Relaxed surfaces of SrLaBi3Nb2O11Te (P21)

Miller indices refer to the conventional cell with roughly a = 5.6 Å, b = 5.6 Å, c = 19.0 Å, beta = 90.3°. A slab's termination, or an adsorbate's site, needn't be the most stable one. Unless it was free, the lattice is the bulk crystal's, which may come from another functional.

A (001) slab (6 Bi, 2 La, 4 Nb, 22 O, 2 Sr and 2 Te atoms), relaxed in r2SCAN:
38
Lattice="5.5781 0 0 0 5.5985 0 0 0 34.3524" pbc="T T F"
Te 4.174 2.724 7.93
Bi 4.192 5.287 9.728
Bi 1.507 2.596 9.753
O 0.103 1.158 10.918
O 0.064 4.091 10.946
O 2.746 1.179 11.017
O 2.767 4.057 11.026
Bi 1.345 5.414 12.149
La 4.276 2.494 12.324
O 4.514 0.12 13.267
O 1.028 2.785 13.269
O 3.057 1.704 14.968
O 2.657 4.427 15.037
Nb 1.429 2.733 15.066
Nb 4.206 5.534 15.086
O 0.191 1.336 15.512
O 5.481 4.139 15.451
O 3.92 0.117 17.161
Sr 4.225 2.678 17.163
O 1.712 2.916 17.191
Sr 1.407 5.477 17.189
O 5.441 4.135 18.841
O 0.15 1.339 18.901
O 2.975 1.628 19.316
Nb 1.426 2.735 19.266
Nb 4.202 5.532 19.286
O 2.575 4.504 19.385
O 1.118 2.92 21.086
O 4.604 5.584 21.083
La 1.355 5.293 22.028
Bi 4.286 2.615 22.203
O 2.865 1.258 23.326
O 2.885 3.978 23.336
O 5.567 1.292 23.406
O 5.528 3.957 23.434
Bi 1.439 2.488 24.624
Bi 4.125 5.395 24.599
Te 1.458 5.524 26.423
